Relaxed structures from a DFT study of interstitial H in amorphous InGaZnO4 (cooled at 3 K/ps)

They can include metastable forms and reference structures, such as a clean host or a free molecule. Learned potentials proposed many of the starting structures, and made any amorphous part.

A periodic cell (24 Ga, 1 H, 24 In, 96 O and 24 Zn atoms, charge +1), relaxed in r2SCAN:
169
Lattice="12.9457 0 0 0 12.9457 0 0 0 12.9457" pbc="T T T"
O 10.082 4.481 0.002
Zn 3.496 4.869 0.048
Zn 3.393 7.933 0.021
O 2.32 6.306 0.116
In 11.136 8.395 0.116
O 5.488 1.154 0.179
Zn 1.056 2.427 0.287
O 5.239 7.843 0.338
O 8.253 12.934 0.264
O 12.439 6.641 0.513
Ga 4.654 12.436 0.673
O 9.506 7.403 0.809
In 2.268 10.413 0.793
O 5.169 4.338 0.867
Ga 9.851 0.561 1.011
Ga 12.023 4.827 0.969
Zn 12.38 11.472 0.979
Zn 7.243 1.726 1.263
O 12.322 9.525 1.366
In 6.375 5.895 1.47
O 7.667 10.006 1.466
In 4.322 2.436 1.569
Ga 9.449 3.727 1.621
Zn 5.816 9.32 1.613
O 4.357 10.742 1.568
In 1.199 6.803 1.947
Ga 8.647 8.528 1.947
O 10.941 12.348 1.878
O 2.421 8.588 1.963
O 1.189 11.67 2.025
O 3.811 0.442 2.107
O 0.87 1.928 2.111
O 7.953 4.606 2.131
O 9.186 1.911 2.223
O 0.591 4.851 2.182
O 10.979 4.295 2.429
O 7.102 7.628 2.36
Zn 1.966 0.469 2.593
O 6.127 2.156 2.77
Ga 1.25 3.422 3.085
O 3.138 3.459 3.106
Ga 11.878 9.132 3.074
O 2.981 6.281 3.176
O 9.97 9.05 3.224
O 12.791 7.587 3.411
Ga 3.293 8.07 3.533
O 5.709 5.638 3.583
O 4.932 8.864 3.565
Zn 4.559 10.871 3.563
Zn 11.111 12.091 3.724
Ga 4 4.918 3.856
Ga 5.893 0.887 4.038
Zn 1.152 11.276 3.961
In 7.709 4.689 4.152
O 12.307 10.554 4.184
O 5.963 12.009 4.154
Zn 9.31 1.697 4.276
Zn 11.405 4.338 4.304
In 6.513 7.639 4.379
O 1.36 0.231 4.592
O 0.175 3.382 4.619
O 8.454 6.608 4.595
O 2.971 10.935 4.753
O 9.524 3.576 4.904
Ga 9.32 9.648 4.86
O 11.085 0.718 4.997
O 4.386 1.332 5.026
O 9.498 11.502 4.96
O 7.572 1.036 5.058
O 2.303 8.05 5.073
O 7.506 9.461 5.078
In 0.399 7.06 5.307
O 11.415 5.977 5.445
Zn 7.429 11.835 5.411
In 0.166 1.607 5.63
H 12.692 9.648 5.625
O 3.989 4.464 5.658
Ga 9.77 6.773 5.838
O 6.862 4.126 5.876
In 3.079 12.829 5.897
Ga 3.913 2.71 6.19
O 10.047 8.587 6.181
O 0.102 9.004 6.296
Ga 10.42 12.448 6.32
Zn 6.904 2.257 6.426
O 6.005 7.348 6.368
In 2.302 9.623 6.382
O 2.309 1.916 6.726
Ga 9.435 3.855 6.774
In 5.544 5.377 6.894
O 0.842 5.84 6.899
In 7.087 9.08 7.131
O 11.533 11.208 7.063
O 9.21 5.647 7.231
O 1.852 11.49 7.193
O 11.2 3.603 7.297
O 7.668 11.31 7.272
Zn 11.951 5.374 7.402
O 5.258 2.474 7.474
O 9.933 0.549 7.708
O 12.853 1.098 7.693
O 8.333 2.701 7.669
O 4.367 12.726 7.66
In 11.434 9.179 7.771
O 3.033 8.41 7.894
O 5.526 9.856 8.217
O 3.904 5.502 8.305
In 2.134 6.511 8.273
O 11.499 7.133 8.27
Zn 6.075 11.735 8.253
Zn 11.144 1.986 8.363
In 0.029 11.957 8.371
O 7.997 8.147 8.725
Zn 3.101 11.74 8.742
In 1.641 1.81 8.761
O 6.488 5.309 8.843
Ga 4.99 1.37 8.973
In 8.387 6.073 9.121
Ga 4.353 8.834 9.116
O 0.148 10.014 9.263
In 9.339 12.409 9.335
Ga 7.768 2.812 9.381
O 10.259 9.745 9.413
O 1.6 12.661 9.65
O 3.422 1.722 9.785
Ga 4.944 5.679 9.787
O 1.395 3.544 9.893
O 5.696 12.767 9.888
Ga 8.579 9.295 10.05
O 3.488 10.267 9.998
O 11.405 12.424 10
O 6.158 2.425 10.146
O 8.738 4.181 10.127
Ga 11.285 6.997 10.064
O 1.934 7.33 10.113
O 11.42 2.603 10.22
O 8.604 1.266 10.284
O 5.072 7.524 10.299
Zn 1.665 9.304 10.298
O 8.146 11.144 10.378
O 12.429 5.606 10.454
Ga 12.735 3.814 10.741
O 9.569 6.885 10.673
In 11.687 10.461 10.876
Zn 3.115 3.135 10.993
Zn 4.682 11.392 11.028
O 4.505 4.621 11.188
O 12.118 8.248 11.201
Zn 11.88 0.869 11.285
In 6.855 0.742 11.528
In 9.636 2.891 11.549
Ga 1.568 12.588 11.527
O 7.576 8.894 11.57
In 0.775 6.792 11.712
O 0.762 1.236 11.759
Ga 6.292 7.645 11.762
Zn 6.236 3.942 12.017
O 2.006 9.012 12.222
O 0.27 11.373 12.151
O 7.033 5.977 12.262
Zn 9.019 6.062 12.386
O 10.2 10.21 12.364
O 5.972 11.612 12.394
O 3.137 12.025 12.362
O 7.697 2.773 12.585
O 12.882 3.878 12.575
In 8.077 10.861 12.572
O 10.721 1.496 12.681
O 2.922 2.994 12.934

A periodic cell (24 Ga, 1 H, 24 In, 96 O and 24 Zn atoms, charge +1), relaxed in HSE06:
169
Lattice="12.9457 0 0 0 12.9457 0 0 0 12.9457" pbc="T T T"
O 10.058 4.472 0.009
Zn 3.506 4.873 0.031
Zn 3.382 7.926 0.034
O 2.31 6.303 0.117
In 11.146 8.404 0.119
O 5.478 1.155 0.161
Zn 1.068 2.439 0.28
O 5.235 7.871 0.326
O 8.253 12.926 0.258
O 12.451 6.642 0.528
Ga 4.646 12.445 0.661
O 9.517 7.419 0.793
In 2.293 10.415 0.808
O 5.174 4.35 0.87
Ga 9.846 0.558 1.008
Ga 12.037 4.832 0.984
Zn 12.381 11.457 0.984
Zn 7.241 1.71 1.252
O 12.303 9.519 1.384
O 7.671 9.987 1.433
In 6.399 5.877 1.487
In 4.321 2.439 1.558
Ga 9.454 3.727 1.631
Zn 5.814 9.327 1.6
O 4.356 10.756 1.569
Ga 8.651 8.525 1.939
O 10.947 12.364 1.88
In 1.206 6.799 1.958
O 2.424 8.578 1.969
O 1.199 11.653 2.026
O 3.793 0.458 2.071
O 0.888 1.941 2.107
O 9.19 1.913 2.218
O 7.959 4.592 2.165
O 0.596 4.855 2.2
O 10.982 4.304 2.428
O 7.118 7.612 2.359
Zn 1.956 0.464 2.585
O 6.11 2.127 2.747
Ga 1.262 3.421 3.09
O 3.148 3.472 3.096
Ga 11.873 9.12 3.087
O 2.975 6.285 3.206
O 9.966 9.044 3.227
O 12.807 7.589 3.424
Ga 3.294 8.071 3.539
O 5.714 5.64 3.583
O 4.935 8.859 3.555
Zn 4.56 10.866 3.571
Zn 11.097 12.077 3.726
Ga 4.006 4.92 3.861
Ga 5.888 0.884 4.035
Zn 1.152 11.272 3.963
O 5.973 12.011 4.126
In 7.726 4.71 4.177
O 12.306 10.544 4.187
Zn 9.303 1.704 4.275
Zn 11.42 4.339 4.304
In 6.519 7.64 4.367
O 1.359 0.224 4.595
O 0.178 3.352 4.616
O 8.462 6.612 4.614
O 2.975 10.94 4.771
O 9.527 3.578 4.917
Ga 9.323 9.635 4.868
O 11.084 0.701 5.011
O 7.562 1.046 5.048
O 4.378 1.314 5.023
O 9.503 11.487 4.974
O 2.302 8.078 5.075
O 7.517 9.433 5.077
In 0.409 7.084 5.317
O 11.432 5.982 5.445
Zn 7.428 11.83 5.388
In 0.162 1.584 5.621
H 12.692 9.656 5.629
O 4.002 4.448 5.657
Ga 9.788 6.773 5.844
O 6.852 4.146 5.877
In 3.068 12.828 5.903
Ga 3.92 2.695 6.186
O 10.076 8.582 6.174
O 5.992 7.349 6.34
O 0.106 9.018 6.299
Ga 10.42 12.436 6.333
Zn 6.919 2.278 6.423
In 2.302 9.631 6.391
O 2.314 1.909 6.724
Ga 9.457 3.859 6.785
In 5.536 5.393 6.884
O 0.862 5.873 6.9
In 7.06 9.076 7.119
O 11.523 11.203 7.095
O 9.228 5.648 7.234
O 7.619 11.281 7.233
O 1.836 11.488 7.193
O 11.213 3.612 7.308
Zn 11.974 5.383 7.399
O 5.262 2.442 7.459
O 9.935 0.539 7.72
O 12.859 1.091 7.681
O 8.343 2.717 7.672
O 4.347 12.713 7.656
In 11.441 9.173 7.776
O 3.021 8.425 7.905
O 5.517 9.834 8.22
Zn 6.048 11.716 8.235
O 3.906 5.533 8.299
In 2.14 6.534 8.281
O 11.527 7.137 8.276
Zn 11.161 1.99 8.361
In 0.024 11.954 8.381
In 1.64 1.808 8.746
O 8.002 8.149 8.693
Zn 3.076 11.741 8.744
O 6.485 5.338 8.825
Ga 4.986 1.357 8.961
In 8.386 6.075 9.105
Ga 4.342 8.836 9.129
O 0.144 10.025 9.279
Ga 7.761 2.814 9.379
O 10.292 9.655 9.444
In 9.354 12.462 9.378
O 1.583 12.673 9.653
O 3.418 1.726 9.755
Ga 4.949 5.692 9.779
O 1.371 3.512 9.896
O 5.698 12.762 9.875
Ga 8.581 9.292 10.022
O 3.486 10.272 9.998
O 11.401 12.422 10.01
O 6.153 2.411 10.124
O 8.711 4.182 10.133
Ga 11.289 7.011 10.064
O 1.916 7.328 10.122
O 11.405 2.611 10.227
O 8.587 1.277 10.295
O 5.072 7.527 10.303
Zn 1.658 9.305 10.32
O 8.193 11.143 10.361
O 12.427 5.609 10.47
O 9.571 6.856 10.648
Ga 12.723 3.816 10.748
In 11.677 10.459 10.878
Zn 3.122 3.128 10.977
Zn 4.679 11.403 11.028
O 4.51 4.626 11.171
O 12.124 8.238 11.22
Zn 11.878 0.883 11.296
In 6.835 0.753 11.522
O 7.571 8.903 11.535
Ga 1.552 12.576 11.531
In 9.615 2.9 11.555
In 0.766 6.781 11.72
O 0.755 1.219 11.785
Ga 6.293 7.657 11.768
Zn 6.236 3.961 12.028
O 0.247 11.375 12.143
O 2.019 9.037 12.24
O 7.032 5.995 12.286
Zn 9.025 6.069 12.377
O 10.207 10.213 12.37
O 5.975 11.621 12.388
O 3.128 12.023 12.356
O 7.68 2.766 12.574
O 12.867 3.879 12.582
In 8.082 10.86 12.554
O 10.688 1.496 12.668
O 2.933 3.004 12.921

A periodic cell (24 Ga, 1 H, 24 In, 96 O and 24 Zn atoms, charge -1), relaxed in r2SCAN:
169
Lattice="12.9457 0 0 0 12.9457 0 0 0 12.9457" pbc="T T T"
Zn 3.369 7.924 0.019
Zn 3.437 4.877 0.073
O 2.266 6.318 0.105
In 11.122 8.364 0.107
O 5.439 1.133 0.189
Zn 0.99 2.425 0.243
O 5.219 7.839 0.316
O 8.186 12.911 0.29
O 12.403 6.615 0.518
Ga 4.613 12.418 0.675
O 9.485 7.382 0.823
In 2.245 10.409 0.813
Ga 9.809 0.554 0.948
O 5.111 4.348 0.882
Ga 11.984 4.807 0.948
Zn 12.33 11.415 0.965
Zn 7.203 1.693 1.285
O 12.293 9.481 1.385
O 7.646 10.012 1.436
In 6.35 5.904 1.465
In 4.266 2.416 1.56
Ga 9.408 3.7 1.561
Zn 5.797 9.331 1.592
O 4.326 10.739 1.595
O 10.889 12.338 1.815
Ga 8.623 8.538 1.926
In 1.145 6.809 1.955
O 2.405 8.564 1.961
O 1.141 11.649 2.028
O 3.741 0.433 2.085
O 0.837 1.929 2.076
O 7.921 4.597 2.098
O 9.156 1.895 2.176
O 0.571 4.84 2.157
O 7.066 7.643 2.346
O 10.944 4.256 2.393
Zn 1.9 0.447 2.579
O 6.062 2.156 2.765
Ga 1.216 3.413 3.066
O 3.104 3.432 3.118
O 3.009 6.242 3.126
Ga 11.849 9.129 3.114
O 9.927 9.071 3.213
O 12.776 7.588 3.443
Ga 3.277 8.035 3.532
O 5.71 5.611 3.605
O 4.912 8.847 3.566
Zn 4.532 10.852 3.61
Zn 11.062 12.098 3.655
Ga 3.995 4.879 3.854
Zn 1.079 11.255 3.991
Ga 5.905 0.895 4.06
In 7.665 4.639 4.123
O 12.226 10.614 4.126
Zn 9.32 1.705 4.213
O 5.941 12.004 4.178
Zn 11.344 4.307 4.293
In 6.521 7.661 4.379
O 8.434 6.583 4.535
O 1.329 0.238 4.576
O 0.135 3.368 4.59
O 9.499 3.564 4.83
O 2.906 10.92 4.757
O 11.091 0.7 4.927
O 7.609 1.063 4.948
Ga 9.283 9.645 4.864
O 9.426 11.504 4.999
O 4.394 1.265 5.062
O 2.314 7.987 5.068
O 7.461 9.503 5.081
O 11.389 5.941 5.408
In 0.355 7.049 5.367
Zn 7.436 11.887 5.435
In 0.134 1.606 5.606
O 4.141 4.362 5.642
Ga 9.752 6.731 5.788
In 3.011 12.809 5.907
O 7.11 4.093 5.989
O 10.068 8.533 6.098
Ga 4.019 2.628 6.252
Ga 10.457 12.443 6.272
O 6.095 7.297 6.389
In 2.126 9.59 6.378
O 0.247 8.715 6.588
O 2.342 1.934 6.734
Ga 9.116 3.876 6.693
Zn 7.136 1.553 6.806
In 5.646 5.313 6.854
O 0.837 5.691 6.894
O 11.466 11.175 7.089
O 10.965 3.651 7.21
O 9.08 5.692 7.198
In 7.22 8.937 7.196
O 1.742 11.504 7.176
O 7.382 12.566 7.344
Zn 11.893 5.318 7.386
O 5.38 2.368 7.53
O 9.966 0.614 7.594
H 8.446 10.232 7.551
O 12.807 1.144 7.663
In 11.488 9.111 7.658
O 4.207 12.737 7.722
O 3.09 8.431 7.847
O 8.285 2.704 7.874
O 5.614 9.876 8.135
O 3.949 5.575 8.217
In 2.117 6.572 8.176
O 11.376 7.031 8.223
Zn 5.907 11.753 8.224
Zn 11.04 2.087 8.289
In 12.878 11.982 8.385
In 1.584 1.833 8.737
Zn 2.951 11.691 8.746
O 6.495 5.11 8.882
Ga 4.912 1.338 9.034
O 7.777 7.967 8.953
Ga 4.407 8.868 9.04
In 9.051 12.558 9.137
In 8.508 6.06 9.165
Ga 7.287 3.332 9.266
O 0.151 10.062 9.305
O 10.387 9.253 9.5
O 1.523 12.696 9.655
O 3.346 1.79 9.783
Ga 4.893 5.701 9.757
O 1.301 3.555 9.887
O 11.264 12.389 9.921
O 5.612 12.775 9.947
Ga 11.254 7.19 10.028
O 3.503 10.25 9.954
O 1.904 7.293 10.075
Ga 8.612 9.199 10.062
O 11.335 2.618 10.169
O 8.589 4.241 10.22
O 5.091 7.53 10.244
O 6.027 2.479 10.254
Zn 1.63 9.266 10.307
O 8.264 11.047 10.284
O 8.521 1.174 10.384
O 12.314 5.645 10.43
Ga 12.619 3.853 10.702
O 9.6 6.89 10.769
In 11.613 10.465 10.835
Zn 3.024 3.206 10.978
Zn 4.616 11.389 11.043
Zn 11.77 0.838 11.193
O 4.427 4.685 11.18
O 12.213 8.262 11.253
In 9.491 2.806 11.449
In 6.807 0.781 11.536
Ga 1.485 12.585 11.533
O 7.563 8.904 11.601
In 0.729 6.692 11.669
Ga 6.286 7.646 11.738
O 0.645 1.218 11.752
Zn 6.162 3.944 12.056
O 0.198 11.364 12.137
O 2.065 9.065 12.205
O 6.998 5.972 12.271
Zn 9.004 6.011 12.403
O 10.177 10.181 12.361
O 5.923 11.571 12.4
O 3.078 12.038 12.358
O 12.879 3.923 12.53
In 8.053 10.861 12.52
O 10.667 1.5 12.626
O 7.63 2.776 12.63
O 2.871 3.002 12.924
O 10.049 4.414 12.894

A periodic cell (24 Ga, 1 H, 24 In, 96 O and 24 Zn atoms, charge -1), relaxed in HSE06:
169
Lattice="12.9457 0 0 0 12.9457 0 0 0 12.9457" pbc="T T T"
Zn 3.358 7.92 0.037
Zn 3.445 4.879 0.057
O 2.26 6.316 0.106
In 11.126 8.372 0.101
O 5.431 1.127 0.165
Zn 1.001 2.428 0.245
O 5.216 7.867 0.304
O 8.183 12.898 0.284
O 12.416 6.617 0.526
Ga 4.609 12.423 0.666
O 9.497 7.396 0.812
In 2.274 10.413 0.833
Ga 9.801 0.55 0.943
O 5.115 4.36 0.883
Ga 12.001 4.813 0.963
Zn 12.33 11.405 0.971
Zn 7.201 1.673 1.268
O 12.266 9.476 1.393
O 7.651 9.993 1.414
In 4.268 2.416 1.547
In 6.371 5.887 1.477
Ga 9.414 3.701 1.565
Zn 5.795 9.341 1.578
O 4.323 10.752 1.606
O 10.891 12.353 1.815
Ga 8.626 8.532 1.926
O 3.724 0.447 2.048
In 1.15 6.806 1.967
O 2.409 8.553 1.967
O 1.148 11.635 2.027
O 0.853 1.941 2.081
O 7.929 4.589 2.123
O 9.156 1.898 2.166
O 0.576 4.847 2.178
O 7.077 7.626 2.347
O 10.946 4.268 2.388
Zn 1.892 0.443 2.575
O 6.047 2.117 2.74
Ga 1.228 3.415 3.075
O 3.115 3.444 3.107
Ga 11.84 9.121 3.119
O 3.003 6.245 3.16
O 9.919 9.064 3.222
O 12.788 7.596 3.451
Ga 3.276 8.035 3.543
O 5.717 5.613 3.605
O 4.913 8.841 3.563
Zn 4.533 10.844 3.629
Zn 11.035 12.082 3.655
Ga 4.005 4.88 3.858
Zn 1.075 11.258 3.993
Ga 5.904 0.887 4.058
In 7.689 4.68 4.14
O 12.221 10.611 4.115
Zn 9.302 1.721 4.205
O 5.952 12 4.163
Zn 11.355 4.315 4.293
In 6.525 7.67 4.37
O 1.328 0.236 4.582
O 0.136 3.343 4.59
O 8.446 6.607 4.554
O 9.5 3.575 4.833
O 2.906 10.93 4.778
O 11.082 0.685 4.938
O 7.603 1.067 4.941
Ga 9.283 9.633 4.878
O 9.43 11.49 5.01
O 4.393 1.247 5.059
O 2.305 8.023 5.068
O 7.465 9.488 5.087
O 11.403 5.954 5.406
In 0.359 7.085 5.378
Zn 7.434 11.873 5.426
In 0.111 1.58 5.587
O 4.161 4.346 5.64
Ga 9.77 6.739 5.801
In 3.003 12.812 5.918
O 7.126 4.147 5.993
O 10.093 8.536 6.1
Ga 4.037 2.613 6.248
Ga 10.45 12.436 6.285
O 6.085 7.297 6.367
In 2.125 9.601 6.391
O 0.245 8.746 6.587
O 2.362 1.926 6.736
Ga 9.12 3.89 6.695
Zn 7.158 1.515 6.817
In 5.639 5.326 6.844
O 0.853 5.733 6.893
O 11.463 11.18 7.11
O 10.965 3.662 7.215
O 9.108 5.702 7.213
In 7.196 8.92 7.198
O 1.735 11.508 7.181
O 7.385 12.537 7.329
Zn 11.909 5.327 7.374
O 5.395 2.341 7.517
H 8.434 10.195 7.544
O 9.966 0.602 7.613
O 12.815 1.144 7.644
In 11.492 9.115 7.669
O 4.207 12.722 7.718
O 8.28 2.713 7.857
O 3.086 8.442 7.851
O 5.613 9.864 8.147
O 3.949 5.6 8.213
In 2.123 6.592 8.185
O 11.414 7.044 8.232
Zn 5.914 11.745 8.228
Zn 11.047 2.095 8.283
In 12.876 11.984 8.392
In 1.585 1.834 8.717
Zn 2.939 11.703 8.75
O 6.485 5.112 8.866
O 7.785 7.954 8.943
Ga 4.912 1.325 9.02
Ga 4.398 8.873 9.05
Ga 7.27 3.332 9.24
In 8.499 6.051 9.164
In 9.09 12.563 9.175
O 0.144 10.077 9.322
O 10.385 9.256 9.498
O 3.346 1.792 9.748
Ga 4.895 5.707 9.748
O 1.509 12.709 9.657
O 1.285 3.519 9.894
O 11.265 12.39 9.927
O 5.606 12.772 9.949
Ga 11.265 7.167 10.031
Ga 8.607 9.207 10.035
O 3.498 10.255 9.953
O 1.892 7.301 10.08
O 6.025 2.466 10.225
O 11.323 2.625 10.174
O 8.561 4.232 10.21
O 5.094 7.53 10.243
Zn 1.627 9.276 10.327
O 8.272 11.051 10.274
O 8.514 1.167 10.392
O 12.338 5.638 10.445
Ga 12.616 3.844 10.716
O 9.613 6.851 10.746
In 11.599 10.466 10.83
Zn 3.031 3.186 10.966
Zn 4.607 11.399 11.049
Zn 11.767 0.85 11.204
O 4.43 4.684 11.164
O 12.205 8.249 11.256
In 9.468 2.809 11.446
In 6.796 0.793 11.523
Ga 1.467 12.572 11.536
O 7.563 8.907 11.574
In 0.728 6.7 11.676
Ga 6.287 7.655 11.743
O 0.639 1.201 11.779
Zn 6.162 3.956 12.058
O 0.166 11.37 12.126
O 2.073 9.089 12.226
O 6.996 5.987 12.29
O 10.174 10.176 12.348
Zn 9.009 6.018 12.4
O 5.916 11.556 12.409
O 3.064 12.033 12.357
O 12.86 3.911 12.545
In 8.048 10.855 12.508
O 10.633 1.499 12.613
O 7.61 2.765 12.614
O 2.881 3.009 12.914
O 10.021 4.402 12.892

A periodic cell (24 Ga, 24 In, 96 O and 24 Zn atoms), relaxed in r2SCAN:
168
Lattice="12.9457 0 0 0 12.9457 0 0 0 12.9457" pbc="T T T"
Zn 3.449 4.881 0.081
O 2.292 6.33 0.117
Zn 3.382 7.941 0.06
In 11.131 8.376 0.095
O 5.467 1.148 0.193
Zn 1.014 2.435 0.268
O 5.236 7.861 0.318
O 8.214 12.928 0.258
O 12.433 6.645 0.513
Ga 4.636 12.433 0.675
O 9.5 7.395 0.825
In 2.255 10.428 0.796
Ga 9.822 0.578 0.946
O 5.131 4.353 0.879
Ga 12.013 4.836 0.949
Zn 12.36 11.458 0.989
Zn 7.221 1.746 1.288
O 12.249 9.521 1.387
O 7.67 10.024 1.435
In 6.368 5.91 1.451
In 4.282 2.424 1.564
Ga 9.438 3.731 1.561
Zn 5.813 9.364 1.58
O 4.334 10.747 1.582
O 10.887 12.35 1.816
Ga 8.64 8.548 1.928
In 1.166 6.822 1.964
O 2.423 8.582 1.961
O 1.162 11.656 2.033
O 3.76 0.439 2.083
O 0.849 1.934 2.096
O 7.949 4.627 2.095
O 9.165 1.922 2.169
O 0.59 4.859 2.167
O 7.079 7.657 2.339
O 10.966 4.292 2.393
Zn 1.922 0.457 2.593
O 6.081 2.178 2.775
Ga 1.225 3.426 3.075
O 3.113 3.442 3.109
O 3.033 6.261 3.133
Ga 11.843 9.143 3.117
O 9.911 9.057 3.264
O 12.786 7.612 3.437
Ga 3.293 8.056 3.537
O 5.726 5.61 3.586
O 4.933 8.871 3.571
Zn 4.522 10.882 3.589
Zn 11.059 12.108 3.66
Ga 4.008 4.883 3.848
Ga 5.933 0.894 4.047
Zn 1.079 11.258 3.993
In 7.69 4.663 4.116
O 12.222 10.624 4.132
O 5.983 11.996 4.107
Zn 9.325 1.726 4.206
Zn 11.357 4.338 4.298
In 6.492 7.63 4.343
O 1.332 0.237 4.579
O 0.143 3.388 4.6
O 8.418 6.633 4.572
O 9.517 3.585 4.817
O 2.914 10.92 4.751
O 11.082 0.711 4.928
Ga 9.292 9.648 4.909
O 7.628 1.051 4.96
O 4.411 1.225 5.041
O 9.431 11.498 5.016
O 2.326 8.001 5.069
O 7.462 9.514 5.278
O 11.385 5.991 5.412
In 0.373 7.066 5.358
Zn 7.427 11.868 5.397
In 0.136 1.611 5.593
O 4.152 4.318 5.624
Ga 9.752 6.767 5.819
In 3.019 12.798 5.91
O 7.145 4.088 5.972
Ga 4.049 2.584 6.229
O 9.987 8.576 6.219
O 5.942 7.193 6.312
Ga 10.45 12.473 6.283
In 2.144 9.598 6.382
O 0.256 8.735 6.576
O 2.375 1.911 6.732
Ga 9.114 3.885 6.681
Zn 7.215 1.465 6.842
In 5.638 5.202 6.868
O 0.85 5.718 6.892
O 11.453 11.203 7.11
O 10.966 3.682 7.202
O 9.064 5.704 7.192
In 7.031 8.725 7.162
O 1.76 11.508 7.18
O 7.488 12.419 7.322
Zn 11.91 5.336 7.376
O 5.428 2.341 7.502
O 9.985 0.648 7.617
O 12.825 1.169 7.657
In 11.534 9.128 7.683
O 4.259 12.712 7.712
O 3.151 8.436 7.828
O 8.297 2.704 7.868
O 3.962 5.527 8.231
In 2.16 6.574 8.164
O 11.373 7.038 8.24
O 5.698 9.868 8.2
Zn 11.073 2.129 8.288
Zn 5.963 11.771 8.255
In 12.898 12.009 8.375
In 1.608 1.856 8.729
Zn 2.973 11.724 8.748
O 7.971 8.087 8.819
O 6.539 5.144 8.887
Ga 4.948 1.369 9.037
In 8.54 6.103 9.15
Ga 4.414 8.887 9.069
In 9.178 12.598 9.224
Ga 7.355 3.344 9.287
O 0.191 10.09 9.301
O 10.417 9.384 9.46
O 1.542 12.719 9.652
O 3.375 1.807 9.771
Ga 4.918 5.697 9.759
O 1.33 3.573 9.887
Ga 11.292 7.161 10.043
O 3.529 10.275 9.957
O 11.312 12.426 9.952
O 5.652 12.81 9.951
O 1.937 7.322 10.054
Ga 8.698 9.232 10.115
O 6.055 2.519 10.249
O 11.369 2.646 10.173
O 8.655 4.287 10.206
O 5.151 7.533 10.21
O 8.258 11.078 10.244
Zn 1.661 9.292 10.301
O 8.547 1.242 10.378
O 12.351 5.663 10.471
Ga 12.661 3.868 10.72
O 9.595 6.982 10.754
In 11.664 10.486 10.843
Zn 3.04 3.211 10.982
Zn 4.644 11.424 11.04
Zn 11.814 0.886 11.215
O 4.442 4.699 11.187
O 12.22 8.284 11.235
In 6.842 0.819 11.542
In 9.533 2.85 11.46
Ga 1.512 12.605 11.531
O 7.552 8.926 11.565
In 0.778 6.754 11.676
Ga 6.293 7.659 11.744
O 0.686 1.241 11.761
Zn 6.164 3.949 12.054
O 2.062 9.052 12.206
O 0.232 11.378 12.156
O 7.016 5.991 12.262
O 10.141 10.145 12.28
O 3.102 12.048 12.349
Zn 9.015 6.04 12.39
O 5.941 11.578 12.406
O 12.893 3.92 12.549
In 8.049 10.881 12.513
O 10.692 1.532 12.637
O 7.652 2.806 12.623
O 2.892 3.007 12.926
O 10.068 4.455 12.89
